Relaxed surfaces of B13S9O6 (P321)

Miller indices refer to the conventional cell with roughly a = 9.1 Å, c = 10.1 Å. A slab's termination, or an adsorbate's site, needn't be the most stable one. Unless it was free, the lattice is the bulk crystal's, which may come from another functional.

A (0001) slab (52 B, 24 O and 36 S atoms), relaxed in r2SCAN+rVV10 with the first 47 atoms held:
112
Lattice="9.0322 0 0 -4.5161 7.8221 0 0 0 30.5297" pbc="T T F"
O 1.814 0 13.544
O 6.326 0 13.544
O -0.907 1.571 13.544
O 1.353 2.343 13.544
B 0 2.608 13.516
O -0.445 3.911 13.459
B 0 5.215 13.461
O -3.163 5.479 13.544
O 1.352 5.481 13.459
O -0.907 6.252 13.459
O 3.609 6.251 13.544
B -2.258 6.518 13.516
B 2.257 6.518 13.516
B 2.259 1.304 13.573
B 6.773 1.304 13.573
O 3.61 1.57 13.63
O 5.868 2.341 13.63
B 4.516 2.607 13.628
O 4.071 3.911 13.63
B 4.516 5.214 13.573
S 1.506 0.871 16.902
S 4.518 0.87 16.901
S 7.525 0.869 16.902
S 0.001 3.473 16.9
S 3.01 3.474 16.901
S 6.02 3.478 16.901
S -1.509 6.085 16.9
S 1.508 6.086 16.9
S 4.517 6.082 16.902
B 0 0 17.743
B 3.013 0.001 17.745
B 6.02 0.001 17.746
B 1.507 2.608 17.746
B 7.525 2.608 17.745
B 0 5.215 17.738
B 3.011 5.212 17.745
B 6.021 5.213 17.746
B 4.516 2.607 17.75
B 0 0 19.446
B -1.505 2.61 19.444
B 1.505 2.609 19.443
B -3.009 5.214 19.443
B 0 5.215 19.438
B 3.009 5.214 19.444
B -1.503 7.821 19.444
B 1.504 7.821 19.443
B 4.516 2.607 19.45
S 1.505 0.868 6.796
S 4.516 0.87 6.796
S 7.528 0.869 6.796
S 0 3.476 6.794
S 3.012 3.476 6.796
S 6.021 3.476 6.796
S -1.505 6.084 6.794
S 1.506 6.084 6.794
S 4.515 6.085 6.796
B 0 0 7.642
B 3.011 -0.001 7.639
B 6.022 0 7.636
B -1.505 2.608 7.639
B 1.505 2.607 7.636
B 4.516 2.607 7.641
B -3.011 5.215 7.636
B 0 5.215 7.637
B 3.01 5.215 7.639
B 0 0 9.343
B -1.505 2.61 9.338
B 1.505 2.609 9.334
B 4.516 2.607 9.342
B -3.009 5.214 9.334
B 0 5.215 9.335
B 3.008 5.214 9.338
B -1.504 7.82 9.338
B 1.504 7.821 9.334
S 0.002 1.741 10.18
S 3.008 1.738 10.18
S 6.024 1.736 10.18
S -1.507 4.348 10.181
S 1.504 4.343 10.181
S 4.517 4.349 10.18
S -3.009 6.95 10.18
S 0.003 6.953 10.181
S 3.007 6.953 10.18
S 0.001 1.74 20.285
S 3.008 1.737 20.288
S 6.024 1.736 20.288
S -1.505 4.348 20.287
S 1.503 4.345 20.287
S 4.517 4.349 20.288
S -3.01 6.951 20.285
S 0.002 6.952 20.287
S 3.009 6.953 20.285
O 6.329 0.006 23.649
O 1.357 2.338 23.649
B 0.006 2.605 23.644
O -0.437 3.909 23.626
B 0 5.215 23.624
O 1.349 5.489 23.626
O 5.863 5.478 23.649
O -0.912 6.246 23.626
B -2.263 6.515 23.644
B 2.257 6.524 23.644
B 2.264 1.301 23.681
B 6.774 1.31 23.681
O -0.906 1.572 23.666
O 3.615 1.566 23.741
O 5.869 2.347 23.741
B 4.516 2.607 23.738
O 4.065 3.909 23.741
B 4.511 5.211 23.681
O 3.608 6.251 23.666
O -2.702 7.821 23.666

A (10-12) slab (78 B, 36 O and 54 S atoms), relaxed in r2SCAN+rVV10 with the first 78 atoms held:
168
Lattice="9.0322 0 0 0 18.6212 0 0 0 28.7032" pbc="T T F"
O 5.868 6.204 11.307
O 1.353 6.248 11.38
B 0 6.041 11.547
B 4.516 5.981 11.453
S 0.002 17.715 12.004
S 3.008 17.715 12.002
S 6.023 17.714 12.003
O 4.071 4.885 12.159
B 1.507 12.687 12.224
B 4.516 12.689 12.228
B 7.525 12.686 12.223
B 0 15.795 12.232
B 3.009 15.797 12.238
B 6.023 15.797 12.236
O 8.587 4.978 12.302
S 1.506 10.77 12.458
S 4.518 10.768 12.457
S 7.525 10.768 12.459
B 4.516 3.821 12.913
B 0 3.881 13.008
O 5.869 3.614 13.081
O 1.352 3.659 13.154
S 1.504 15.524 13.418
S 4.517 15.529 13.416
S 7.526 15.527 13.416
O 3.609 2.965 13.499
O 8.126 3.011 13.572
B 0 10.494 13.636
B 3.013 10.496 13.637
B 6.02 10.497 13.638
B 1.505 13.608 13.649
B 2.257 2.756 13.668
B 6.775 2.756 13.668
B 4.516 13.611 13.657
B 7.527 13.609 13.65
S 0.001 8.576 13.874
S 3.008 8.577 13.87
S 6.024 8.579 13.87
O 1.81 1.645 14.352
O 6.33 1.645 14.352
S 0.001 13.336 14.829
S 3.008 13.335 14.833
S 6.024 13.334 14.834
B 2.257 0.535 15.035
B 6.775 0.534 15.035
B 4.516 8.301 15.047
O 8.126 0.28 15.131
B 1.505 8.304 15.054
B 7.527 8.303 15.053
B 0 11.418 15.067
B 3.013 11.416 15.066
B 6.02 11.415 15.065
O 3.609 0.326 15.204
S 1.504 6.388 15.285
S 4.517 6.383 15.287
S 7.526 6.385 15.287
O 1.352 18.254 15.55
O 5.869 18.298 15.623
B 0 18.031 15.696
B 4.516 18.091 15.79
S 1.506 11.142 16.246
S 4.518 11.144 16.246
S 7.525 11.144 16.244
O 8.587 16.934 16.401
B 0 6.117 16.471
B 3.009 6.115 16.466
B 6.023 6.115 16.467
B 1.507 9.225 16.479
B 4.516 9.223 16.475
B 7.525 9.226 16.48
O 4.071 17.027 16.545
S 0.002 4.197 16.7
S 3.008 4.197 16.701
S 6.023 4.199 16.7
B 0 15.871 17.156
O 1.353 15.664 17.323
B 4.516 15.931 17.25
O 5.868 15.708 17.396
S 1.506 2.627 6.837
S 4.516 2.627 6.837
S 7.527 2.627 6.836
B 0 1.989 7.665
B 3.011 1.988 7.665
B 6.021 1.988 7.665
S 0 17.653 8.336
S 3.013 17.651 8.34
S 6.019 17.651 8.341
O 4.098 11.705 8.668
O 1.492 10.079 8.901
O 5.968 10.217 8.939
B 4.556 10.558 8.928
B 0 0.926 8.978
B 3.011 0.924 8.978
B 6.021 0.925 8.978
B 0.281 9.723 9.101
O 8.124 9.384 9.199
O 3.787 9.367 9.306
B 2.506 9.176 9.445
B 1.505 17.066 9.409
B 4.515 17.062 9.42
B 7.527 17.069 9.411
B 6.694 9.277 9.488
S 1.507 15.156 9.582
S 4.514 15.151 9.579
S 7.524 15.158 9.583
O 1.848 8.134 10.057
S 1.506 1.153 10.164
S 4.516 1.156 10.165
S 7.527 1.154 10.164
O 6.309 8.232 10.238
B 2.278 7.046 10.792
B 6.776 7.096 10.846
B 0 14.891 10.778
B 3.012 14.883 10.789
B 6.017 14.886 10.785
B 1.504 17.961 10.84
B 4.516 17.966 10.845
B 7.529 17.963 10.842
O 3.621 6.832 10.869
O 8.134 6.896 10.948
S 3.001 12.961 11.047
S 6.023 12.961 11.037
S 9.031 12.961 11.041
S 3.001 8.951 17.656
S 6.023 8.951 17.666
S 9.031 8.951 17.663
O 8.134 15.016 17.755
O 3.621 15.08 17.834
B 4.516 3.946 17.858
B 7.529 3.95 17.861
B 1.504 3.951 17.864
B 0 7.021 17.926
B 3.012 7.029 17.915
B 6.017 7.026 17.918
B 6.776 14.816 17.857
B 2.278 14.866 17.911
S 1.506 2.138 18.539
S 4.516 2.135 18.538
S 7.527 2.137 18.539
O 6.309 13.68 18.466
O 1.848 13.779 18.646
S 1.507 6.756 19.121
S 4.514 6.761 19.124
S 7.524 6.754 19.12
B 6.694 12.635 19.216
B 1.505 4.846 19.294
B 7.527 4.843 19.292
B 4.515 4.85 19.283
B 2.506 12.736 19.259
O 3.787 12.545 19.397
O 8.124 12.529 19.505
B 0.281 12.189 19.602
B 0 2.365 19.725
B 3.011 2.366 19.725
B 6.021 2.366 19.725
B 4.556 11.354 19.776
O 5.968 11.696 19.764
O 1.492 11.833 19.802
O 4.098 10.207 20.035
S 0 4.259 20.367
S 3.013 4.261 20.363
S 6.019 4.261 20.362
B 0 1.302 21.039
B 3.011 1.303 21.038
B 6.021 1.303 21.038
S 1.506 0.664 21.867
S 4.516 0.664 21.867
S 7.527 0.664 21.867
